Relaxed structures: Im-3m Fe(110) on P-4m2 AlGaAs2(112) [zincblende (110)]

8 cells of Fe(110) on 1 of AlGaAs2(112), with [001] along [1-10]; the film is strained by −0.9% and −1.0% in the plane and +1.0% along its normal. The learned potential PET-MAD placed the film on the substrate, for up to three pairs of terminations. DFT then relaxed up to 6 Å on each side of the interface, with the rest of the substrate held and the rest of the film rigid, and the same atoms of each slab alone.

The interface (Al11As22Fe48Ga11), relaxed in r2SCAN+rVV10:
92
Lattice="5.6511 0 0 0 8.0066 0 0 0 46.08" pbc="T T F"
As 4.044 1.961 6.763
As 4.072 5.956 6.773
Ga 5.232 3.949 7.449
Al 5.232 7.971 7.437
Ga 2.84 1.949 8.922
Al 2.84 5.964 8.897
As 1.424 3.96 9.021
As 1.417 7.957 9.007
As 4.22 1.963 10.989
Al 5.641 3.962 11.017
As 4.205 5.951 10.97
Ga 5.63 7.954 11.015
Al 2.825 1.95 12.998
As 1.413 3.95 12.996
Ga 2.825 5.953 12.998
As 1.413 7.957 13
As 4.238 1.955 14.997
Ga 0 3.959 14.999
As 4.238 5.963 15.002
Al 0 7.962 14.999
Ga 2.825 1.965 17.001
As 1.413 3.969 17.003
Al 2.825 5.968 17.001
As 1.413 7.968 16.999
As 4.238 1.974 19.005
Al 0 3.974 19.003
As 4.238 5.973 19.001
Ga 0 7.977 19.003
Al 2.825 1.98 21.004
As 1.413 3.979 21.002
Ga 2.825 5.983 21.004
As 1.413 7.987 21.006
As 4.243 1.97 23.009
Ga 5.643 3.977 23
As 4.234 5.979 23.019
Al 5.65 7.975 23.01
Ga 2.814 1.978 24.998
As 1.412 3.977 24.994
Al 2.829 5.968 25.027
As 1.423 7.971 25.003
As 4.12 1.994 27.097
Al 0.205 3.958 27.102
As 4.141 5.945 27.102
Ga 0.231 7.992 27.111
Fe 0.066 1.974 29.041
Fe 4.161 3.962 29.035
Fe 0.066 5.96 29.036
Fe 4.163 7.968 29.007
Fe 2.751 1.968 29.077
Fe 2.752 5.974 29.077
Fe 1.423 3.96 29.214
Fe 1.438 7.962 29.2
Fe 1.408 1.96 31.138
Fe 4.24 1.96 31.107
Fe 2.839 3.966 31.145
Fe 5.631 3.965 31.143
Fe 1.407 5.965 31.137
Fe 4.241 5.968 31.106
Fe 2.84 7.969 31.139
Fe 5.631 7.968 31.131
Fe 2.827 1.963 33.17
Fe 5.648 1.962 33.17
Fe 1.411 3.963 33.172
Fe 4.24 3.964 33.173
Fe 2.826 5.966 33.169
Fe 5.648 5.967 33.17
Fe 1.412 7.967 33.168
Fe 4.239 7.967 33.169
Fe 1.412 1.962 35.21
Fe 4.237 1.962 35.21
Fe 2.824 3.964 35.21
Fe 5.65 3.964 35.21
Fe 1.412 5.966 35.21
Fe 4.237 5.966 35.21
Fe 2.824 7.967 35.21
Fe 5.65 7.967 35.21
Fe 2.824 1.962 37.25
Fe 5.65 1.962 37.25
Fe 1.412 3.964 37.25
Fe 4.237 3.964 37.25
Fe 2.824 5.966 37.25
Fe 5.65 5.966 37.25
Fe 1.412 7.967 37.25
Fe 4.237 7.967 37.25
Fe 1.412 1.962 39.29
Fe 4.237 1.962 39.29
Fe 2.824 3.964 39.29
Fe 5.65 3.964 39.29
Fe 1.412 5.966 39.29
Fe 4.237 5.966 39.29
Fe 2.824 7.967 39.29
Fe 5.65 7.967 39.29

The strained slab of Im-3m Fe(110) alone (Fe48), relaxed in r2SCAN+rVV10:
48
Lattice="5.6511 0 0 0 8.0066 0 0 0 24" pbc="T T F"
Fe 2.824 1.962 6.912
Fe 5.649 1.962 6.912
Fe 1.411 3.964 6.912
Fe 4.237 3.964 6.912
Fe 2.824 5.965 6.912
Fe 5.649 5.965 6.912
Fe 1.411 7.967 6.912
Fe 4.237 7.967 6.912
Fe 1.411 1.962 8.933
Fe 4.237 1.962 8.933
Fe 2.824 3.964 8.933
Fe 5.649 3.964 8.933
Fe 1.411 5.965 8.933
Fe 4.237 5.965 8.933
Fe 2.824 7.967 8.933
Fe 5.649 7.967 8.933
Fe 2.824 1.962 10.973
Fe 5.649 1.962 10.973
Fe 1.411 3.964 10.973
Fe 4.237 3.964 10.973
Fe 2.824 5.965 10.973
Fe 5.649 5.965 10.973
Fe 1.411 7.967 10.973
Fe 4.237 7.967 10.973
Fe 1.411 1.962 13.02
Fe 4.237 1.962 13.02
Fe 2.824 3.964 13.02
Fe 5.649 3.964 13.02
Fe 1.411 5.965 13.02
Fe 4.237 5.965 13.02
Fe 2.824 7.967 13.02
Fe 5.649 7.967 13.02
Fe 2.824 1.962 15.059
Fe 5.649 1.962 15.059
Fe 1.411 3.964 15.059
Fe 4.237 3.964 15.059
Fe 2.824 5.965 15.059
Fe 5.649 5.965 15.059
Fe 1.411 7.967 15.059
Fe 4.237 7.967 15.059
Fe 1.411 1.962 17.099
Fe 4.237 1.962 17.099
Fe 2.824 3.964 17.099
Fe 5.649 3.964 17.099
Fe 1.411 5.965 17.099
Fe 4.237 5.965 17.099
Fe 2.824 7.967 17.099
Fe 5.649 7.967 17.099
